Relaxed structures from a DFT study of Ga on Si's site at the Lomer edge dislocation in Si (Fd-3m)

They can include metastable forms and reference structures, such as a clean host or a free molecule. Learned potentials proposed many of the starting structures, and made any amorphous part.

The defect in the dipole's cell (GaSi559, charge -1), relaxed in r2SCAN:
560
Lattice="19.118 -19.3038 -1.9265 19.1181 19.3038 1.9234 0 0 15.3992" pbc="T T T"
Si 19.193 -17.248 -0.002
Si 21.212 -15.867 -0.003
Si 17.383 -15.842 -0.003
Si 15.89 -11.681 -0.004
Si 19.626 -11.74 -0.002
Si 23.468 -11.733 -0.003
Si 12.136 -11.543 0.004
Si 25.448 -10.369 -0.003
Si 10.193 -10.292 0.002
Si 14.055 -10.282 0.006
Si 17.779 -10.321 -0.002
Si 21.549 -10.346 -0.002
Si 8.272 -6.473 -0.001
Si 12.114 -6.472 -0.002
Si 15.826 -6.309 -0.002
Si 19.53 -6.194 -0.003
Si 23.397 -6.166 -0.003
Si 27.35 -6.034 -0.003
Si 31.274 -6.034 -0.003
Si 10.193 -5.238 -0.001
Si 6.49 -5.023 -0.001
Si 13.897 -5.023 -0.001
Si 17.578 -4.814 -0.003
Si 21.394 -4.805 -0.003
Si 25.287 -4.738 -0.003
Si 33.337 -4.739 -0.003
Si 29.312 -4.57 -0.004
Si 9.002 -1.244 -0.002
Si 11.384 -1.244 -0.001
Si 5.409 -0.764 -0.001
Si 14.977 -0.764 -0.002
Si 1.537 -0.707 -0.001
Si 18.851 -0.707 -0.002
Si 22.727 -0.662 -0.002
Si 35.897 -0.661 -0.003
Si 26.67 -0.547 0.006
Si 31.955 -0.546 0.006
Si 18.845 -18.592 1.923
Si 17.574 -14.486 1.922
Si 21.391 -14.496 1.922
Si 19.527 -13.108 1.922
Si 23.393 -13.136 1.922
Si 15.821 -12.992 1.923
Si 10.194 -9.01 1.924
Si 14.055 -9 1.928
Si 17.782 -8.983 1.923
Si 21.55 -8.955 1.922
Si 25.449 -8.933 1.922
Si 29.312 -8.926 1.922
Si 8.261 -7.745 1.926
Si 12.126 -7.744 1.925
Si 15.897 -7.615 1.926
Si 19.626 -7.562 1.923
Si 23.468 -7.569 1.922
Si 27.375 -7.482 1.922
Si 10.193 -3.991 1.923
Si 6.582 -3.72 1.924
Si 13.805 -3.721 1.923
Si 17.39 -3.456 1.922
Si 21.217 -3.434 1.922
Si 25.161 -3.345 1.926
Si 33.463 -3.346 1.926
Si 29.313 -3.113 1.924
Si 8.505 -2.477 1.923
Si 11.882 -2.477 1.924
Si 4.985 -2.098 1.924
Si 15.401 -2.097 1.923
Si 19.199 -2.051 1.922
Si 23.057 -2.018 1.922
Si 35.567 -2.018 1.921
Si 27.055 -1.902 1.925
Si 31.57 -1.902 1.924
Si 7.937 1.895 1.924
Si 12.449 1.895 1.924
Si 3.935 2.022 1.924
Si 16.453 2.022 1.923
Si 20.313 2.056 1.922
Si 24.112 2.101 1.92
Si 34.513 2.102 1.919
Si 27.631 2.482 1.916
Si 30.993 2.481 1.917
Si 10.193 3.11 1.924
Si 6.042 3.343 1.924
Si 14.345 3.342 1.924
Si 18.294 3.437 1.923
Si 22.123 3.461 1.922
Si 25.709 3.725 1.92
Si 32.915 3.725 1.919
Si 29.313 4.008 1.931
Si 8.257 7.484 1.924
Si 12.131 7.484 1.924
Si 16.038 7.57 1.924
Si 19.88 7.563 1.924
Si 23.615 7.622 1.921
Si 27.369 7.76 1.928
Si 10.194 8.927 1.924
Si 14.058 8.934 1.924
Si 17.956 8.956 1.924
Si 21.726 8.983 1.923
Si 25.45 9.022 1.93
Si 23.679 12.995 1.922
Si 16.11 13.137 1.924
Si 19.975 13.11 1.923
Si 18.111 14.499 1.923
Si 21.927 14.489 1.923
Si 19.194 -17.248 3.848
Si 21.212 -15.866 3.848
Si 17.384 -15.842 3.848
Si 15.891 -11.68 3.849
Si 19.625 -11.741 3.847
Si 23.467 -11.733 3.847
Si 12.127 -11.554 3.849
Si 25.447 -10.369 3.847
Si 10.194 -10.29 3.849
Si 14.049 -10.289 3.848
Si 17.78 -10.319 3.848
Si 21.548 -10.347 3.847
Si 8.272 -6.469 3.849
Si 12.114 -6.469 3.849
Si 15.83 -6.301 3.849
Si 19.53 -6.194 3.848
Si 23.395 -6.169 3.849
Si 27.35 -6.035 3.848
Si 31.275 -6.036 3.848
Si 10.193 -5.236 3.849
Si 6.489 -5.02 3.849
Si 13.898 -5.021 3.849
Si 17.581 -4.809 3.848
Si 21.394 -4.806 3.848
Si 25.285 -4.742 3.849
Si 33.339 -4.743 3.849
Si 29.312 -4.573 3.848
Si 9.002 -1.244 3.849
Si 11.384 -1.244 3.849
Si 5.408 -0.765 3.85
Si 14.978 -0.764 3.848
Si 1.536 -0.708 3.849
Si 18.851 -0.708 3.848
Si 22.726 -0.665 3.847
Si 35.899 -0.665 3.846
Si 26.668 -0.544 3.846
Si 31.957 -0.544 3.845
Si 7.544 0.545 3.849
Si 12.842 0.545 3.849
Si 3.601 0.669 3.849
Si 16.786 0.669 3.848
Si 20.66 0.712 3.847
Si 24.534 0.767 3.846
Si 34.091 0.768 3.845
Si 28.121 1.249 3.843
Si 30.503 1.249 3.844
Si 10.193 4.572 3.849
Si 6.168 4.741 3.849
Si 14.219 4.74 3.849
Si 18.114 4.808 3.848
Si 21.932 4.817 3.847
Si 25.612 5.024 3.846
Si 33.011 5.024 3.845
Si 8.231 6.035 3.849
Si 12.156 6.035 3.849
Si 16.111 6.167 3.849
Si 19.979 6.195 3.848
Si 23.684 6.311 3.847
Si 27.393 6.477 3.848
Si 31.231 6.477 3.847
Si 17.955 10.347 3.849
Si 21.723 10.321 3.847
Si 14.057 10.37 3.849
Si 16.038 11.734 3.849
Si 19.879 11.742 3.848
Si 12.131 11.821 3.849
Si 22.114 15.847 3.847
Si 18.289 15.87 3.848
Si 20.306 17.253 3.847
Si 29.312 5.238 3.854
Si 25.45 10.303 3.853
Si 23.608 11.689 3.851
Si 18.845 -18.591 5.774
Si 17.574 -14.486 5.774
Si 21.391 -14.496 5.773
Si 19.527 -13.108 5.773
Si 23.393 -13.136 5.772
Si 15.821 -12.992 5.774
Si 10.194 -9.01 5.774
Si 14.055 -9 5.769
Si 17.781 -8.984 5.774
Si 21.549 -8.957 5.772
Si 25.448 -8.935 5.772
Si 29.312 -8.927 5.772
Si 8.261 -7.745 5.773
Si 12.125 -7.745 5.773
Si 15.897 -7.615 5.771
Si 19.626 -7.562 5.773
Si 23.466 -7.572 5.772
Si 27.374 -7.484 5.772
Si 10.193 -3.991 5.775
Si 6.582 -3.72 5.775
Si 13.805 -3.72 5.774
Si 17.39 -3.457 5.774
Si 21.217 -3.435 5.773
Si 25.163 -3.342 5.772
Si 33.461 -3.342 5.772
Si 29.313 -3.11 5.772
Si 8.505 -2.476 5.774
Si 11.882 -2.477 5.774
Si 4.985 -2.098 5.775
Si 15.402 -2.097 5.774
Si 19.199 -2.051 5.774
Si 23.057 -2.019 5.773
Si 35.567 -2.019 5.772
Si 27.057 -1.892 5.772
Si 31.568 -1.893 5.772
Si 7.937 1.895 5.774
Si 12.449 1.895 5.774
Si 3.935 2.022 5.774
Si 16.453 2.022 5.773
Si 20.312 2.056 5.773
Si 24.11 2.099 5.773
Si 34.514 2.101 5.771
Si 27.626 2.477 5.772
Si 30.998 2.476 5.773
Si 10.193 3.11 5.774
Si 6.042 3.343 5.774
Si 14.345 3.342 5.774
Si 18.294 3.437 5.773
Si 22.122 3.461 5.773
Si 25.706 3.725 5.773
Si 32.918 3.725 5.772
Si 29.312 3.996 5.771
Si 8.257 7.483 5.774
Si 12.131 7.483 5.774
Si 16.038 7.569 5.774
Si 19.881 7.562 5.773
Si 23.614 7.624 5.773
Si 27.379 7.749 5.773
Si 10.194 8.927 5.773
Si 14.058 8.934 5.773
Si 17.957 8.955 5.773
Si 21.725 8.985 5.773
Si 25.456 9.014 5.773
Si 23.675 13.003 5.773
Si 16.111 13.134 5.775
Si 19.974 13.109 5.773
Si 18.111 14.498 5.773
Si 21.923 14.494 5.773
Si 19.193 -17.247 7.699
Si 21.212 -15.866 7.698
Si 17.383 -15.842 7.699
Si 15.889 -11.682 7.701
Si 19.625 -11.74 7.698
Si 23.467 -11.733 7.697
Si 12.136 -11.544 7.694
Si 25.447 -10.369 7.697
Si 10.193 -10.293 7.697
Si 14.055 -10.282 7.691
Si 17.779 -10.321 7.699
Si 21.548 -10.347 7.697
Si 8.272 -6.473 7.7
Si 12.114 -6.472 7.699
Si 15.826 -6.309 7.699
Si 19.53 -6.194 7.698
Si 23.394 -6.169 7.695
Si 27.35 -6.035 7.696
Si 31.275 -6.036 7.696
Si 10.193 -5.238 7.699
Si 6.49 -5.023 7.699
Si 13.897 -5.023 7.699
Si 17.577 -4.815 7.698
Si 21.394 -4.806 7.698
Si 25.285 -4.743 7.695
Si 33.339 -4.744 7.695
Si 29.312 -4.573 7.696
Si 9.002 -1.243 7.699
Si 11.384 -1.244 7.699
Si 5.408 -0.765 7.7
Si 14.978 -0.764 7.698
Si 1.536 -0.707 7.7
Si 18.852 -0.707 7.699
Si 22.726 -0.665 7.698
Si 35.899 -0.665 7.697
Si 26.668 -0.544 7.699
Si 31.956 -0.544 7.698
Si 7.544 0.545 7.699
Si 12.842 0.545 7.699
Si 3.601 0.669 7.7
Si 16.786 0.669 7.698
Si 20.661 0.713 7.699
Si 24.534 0.768 7.699
Si 34.091 0.768 7.698
Si 28.121 1.249 7.701
Si 30.503 1.249 7.702
Si 10.193 4.572 7.699
Si 6.168 4.741 7.699
Si 14.219 4.74 7.699
Si 18.114 4.808 7.698
Si 21.932 4.817 7.699
Si 25.612 5.024 7.699
Si 33.011 5.024 7.699
Si 29.312 5.237 7.689
Si 8.231 6.035 7.699
Si 12.156 6.035 7.699
Si 16.111 6.167 7.699
Si 19.979 6.195 7.698
Si 23.684 6.311 7.698
Si 27.393 6.477 7.698
Si 31.231 6.477 7.697
Si 17.957 10.345 7.699
Si 21.724 10.32 7.698
Si 25.45 10.303 7.693
Si 14.058 10.368 7.699
Si 16.04 11.731 7.698
Si 19.879 11.741 7.698
Si 23.609 11.689 7.695
Si 12.131 11.819 7.698
Si 22.114 15.846 7.699
Si 18.289 15.869 7.698
Si 20.306 17.253 7.699
Si 18.846 -18.591 9.624
Si 17.574 -14.485 9.624
Si 21.392 -14.495 9.623
Si 19.526 -13.108 9.622
Si 23.393 -13.136 9.622
Si 15.814 -12.998 9.625
Si 10.194 -9.016 9.625
Si 14.049 -9.011 9.625
Si 17.781 -8.984 9.624
Si 21.549 -8.956 9.622
Si 25.448 -8.934 9.622
Si 29.312 -8.926 9.622
Si 8.262 -7.749 9.624
Si 12.124 -7.749 9.624
Si 15.891 -7.623 9.624
Si 19.625 -7.562 9.623
Si 23.467 -7.569 9.622
Si 27.375 -7.482 9.622
Si 10.193 -3.993 9.624
Si 6.582 -3.722 9.624
Si 13.805 -3.721 9.624
Si 17.389 -3.458 9.623
Si 21.217 -3.435 9.622
Si 25.161 -3.346 9.618
Si 33.464 -3.346 9.618
Si 29.313 -3.113 9.619
Si 8.505 -2.478 9.623
Si 11.882 -2.478 9.624
Si 4.985 -2.099 9.624
Si 15.401 -2.098 9.623
Si 19.198 -2.052 9.623
Si 23.057 -2.019 9.623
Si 35.567 -2.019 9.622
Si 27.054 -1.903 9.62
Si 31.57 -1.903 9.619
Si 7.937 1.896 9.624
Si 12.449 1.895 9.624
Si 3.935 2.022 9.624
Si 16.453 2.022 9.623
Si 20.313 2.056 9.624
Si 24.112 2.101 9.626
Si 34.513 2.102 9.624
Si 27.631 2.481 9.628
Si 30.993 2.481 9.629
Si 10.193 3.11 9.624
Si 6.042 3.343 9.624
Si 14.345 3.342 9.624
Si 18.294 3.437 9.624
Si 22.123 3.461 9.625
Si 25.709 3.725 9.625
Si 32.915 3.725 9.625
Si 29.313 4.008 9.613
Si 8.257 7.484 9.624
Si 12.131 7.483 9.624
Si 16.038 7.57 9.624
Si 19.881 7.563 9.624
Si 23.616 7.622 9.625
Si 27.37 7.759 9.618
Si 10.194 8.927 9.624
Si 14.058 8.934 9.624
Si 17.957 8.955 9.624
Si 21.726 8.983 9.623
Si 25.45 9.021 9.615
Si 23.68 12.995 9.624
Si 16.112 13.134 9.622
Si 19.975 13.109 9.623
Si 18.112 14.498 9.623
Si 21.927 14.488 9.624
Si 19.202 -17.247 11.547
Si 21.217 -15.867 11.547
Si 17.394 -15.844 11.547
Si 15.887 -11.683 11.548
Si 19.624 -11.741 11.547
Si 23.467 -11.733 11.547
Si 12.121 -11.57 11.549
Si 25.447 -10.369 11.547
Si 14.04 -10.299 11.548
Si 17.777 -10.322 11.548
Si 21.548 -10.347 11.547
Si 8.273 -6.474 11.549
Si 12.114 -6.473 11.548
Si 15.826 -6.309 11.548
Si 19.53 -6.194 11.547
Si 23.396 -6.166 11.547
Si 27.35 -6.034 11.547
Si 31.274 -6.034 11.547
Si 10.193 -5.239 11.549
Si 6.49 -5.023 11.549
Si 13.897 -5.024 11.548
Si 17.578 -4.814 11.548
Si 21.394 -4.806 11.547
Si 25.287 -4.738 11.547
Si 33.337 -4.739 11.547
Si 29.312 -4.57 11.548
Si 9.002 -1.244 11.548
Si 11.384 -1.244 11.549
Si 5.409 -0.765 11.549
Si 14.977 -0.764 11.548
Si 1.537 -0.707 11.549
Si 18.85 -0.707 11.548
Si 22.727 -0.662 11.548
Si 35.897 -0.662 11.546
Si 26.67 -0.547 11.538
Si 31.955 -0.547 11.537
Si 7.545 0.545 11.549
Si 12.841 0.545 11.549
Si 3.602 0.669 11.549
Si 16.785 0.669 11.548
Si 20.659 0.713 11.549
Si 34.088 0.769 11.55
Si 10.193 4.572 11.549
Si 6.168 4.741 11.549
Si 14.219 4.74 11.549
Si 18.114 4.808 11.548
Si 21.932 4.818 11.549
Si 29.312 5.248 11.523
Si 8.231 6.035 11.549
Si 12.156 6.035 11.549
Si 16.111 6.167 11.549
Si 19.98 6.195 11.548
Si 23.691 6.305 11.549
Si 27.401 6.48 11.531
Si 31.223 6.48 11.531
Si 17.956 10.347 11.549
Si 21.725 10.32 11.548
Si 25.456 10.292 11.549
Si 14.058 10.37 11.548
Si 16.038 11.734 11.549
Si 19.88 11.741 11.548
Si 23.614 11.681 11.548
Si 12.131 11.821 11.549
Si 22.115 15.845 11.548
Si 18.289 15.869 11.548
Si 20.307 17.252 11.548
Si 24.538 0.769 11.552
Si 28.119 1.24 11.55
Si 30.505 1.24 11.552
Si 25.623 5.022 11.554
Si 33.001 5.022 11.553
Si 18.846 -18.591 13.471
Si 17.574 -14.485 13.471
Si 21.392 -14.495 13.472
Si 19.526 -13.108 13.473
Si 23.393 -13.136 13.472
Si 15.814 -12.998 13.472
Si 10.194 -9.016 13.473
Si 14.049 -9.011 13.471
Si 17.781 -8.984 13.472
Si 21.549 -8.955 13.472
Si 25.448 -8.933 13.472
Si 29.312 -8.926 13.472
Si 8.262 -7.749 13.474
Si 12.124 -7.749 13.473
Si 15.891 -7.622 13.472
Si 19.625 -7.562 13.472
Si 23.467 -7.569 13.472
Si 27.375 -7.482 13.472
Si 10.193 -3.993 13.473
Si 6.582 -3.721 13.473
Si 13.805 -3.721 13.473
Si 17.39 -3.457 13.472
Si 21.218 -3.433 13.472
Si 25.166 -3.338 13.471
Si 33.459 -3.339 13.472
Si 29.313 -3.106 13.472
Si 8.505 -2.478 13.473
Si 11.882 -2.478 13.474
Si 4.985 -2.098 13.474
Si 15.401 -2.098 13.473
Si 19.199 -2.051 13.472
Si 23.058 -2.017 13.472
Si 35.566 -2.017 13.471
Si 27.058 -1.888 13.472
Si 31.567 -1.888 13.471
Si 7.939 1.896 13.473
Si 12.448 1.896 13.473
Si 3.939 2.022 13.474
Si 16.448 2.022 13.473
Si 20.303 2.057 13.472
Si 24.104 2.109 13.473
Si 34.521 2.109 13.471
Si 27.619 2.447 13.471
Si 31.006 2.447 13.472
Si 10.193 3.109 13.473
Si 6.044 3.342 13.473
Si 14.342 3.342 13.473
Si 18.288 3.437 13.473
Si 22.112 3.46 13.473
Si 25.719 3.708 13.472
Si 32.905 3.708 13.472
Ga 29.312 4.017 13.472
Si 8.257 7.484 13.473
Si 12.131 7.484 13.473
Si 16.038 7.57 13.474
Si 19.882 7.563 13.473
Si 23.618 7.621 13.473
Si 27.385 7.734 13.473
Si 10.194 8.927 13.473
Si 14.058 8.934 13.473
Si 17.958 8.955 13.473
Si 21.728 8.983 13.473
Si 25.465 9.004 13.473
Si 29.312 9.006 13.472
Si 23.679 12.995 13.472
Si 16.11 13.137 13.473
Si 19.975 13.109 13.473
Si 18.111 14.498 13.473
Si 21.927 14.489 13.473
Si 7.544 0.545 15.398
Si 12.841 0.545 15.398
Si 3.602 0.669 15.398
Si 16.785 0.669 15.397
Si 20.66 0.713 15.396
Si 24.537 0.769 15.393
Si 34.088 0.77 15.392
Si 28.119 1.24 15.392
Si 30.505 1.24 15.393
Si 10.193 4.572 15.398
Si 6.168 4.741 15.398
Si 14.219 4.74 15.398
Si 18.114 4.808 15.398
Si 21.932 4.818 15.397
Si 25.623 5.023 15.391
Si 33.001 5.023 15.391
Si 29.312 5.249 15.421
Si 8.231 6.035 15.398
Si 12.156 6.035 15.398
Si 16.111 6.167 15.398
Si 19.98 6.195 15.399
Si 23.691 6.305 15.396
Si 27.401 6.48 15.414
Si 31.223 6.481 15.413
Si 17.956 10.347 15.398
Si 21.725 10.32 15.397
Si 25.456 10.292 15.396
Si 14.057 10.37 15.398
Si 16.038 11.734 15.398
Si 19.88 11.741 15.398
Si 23.614 11.681 15.396
Si 12.131 11.822 15.398
Si 22.115 15.846 15.397
Si 18.288 15.871 15.398
Si 20.306 17.253 15.397
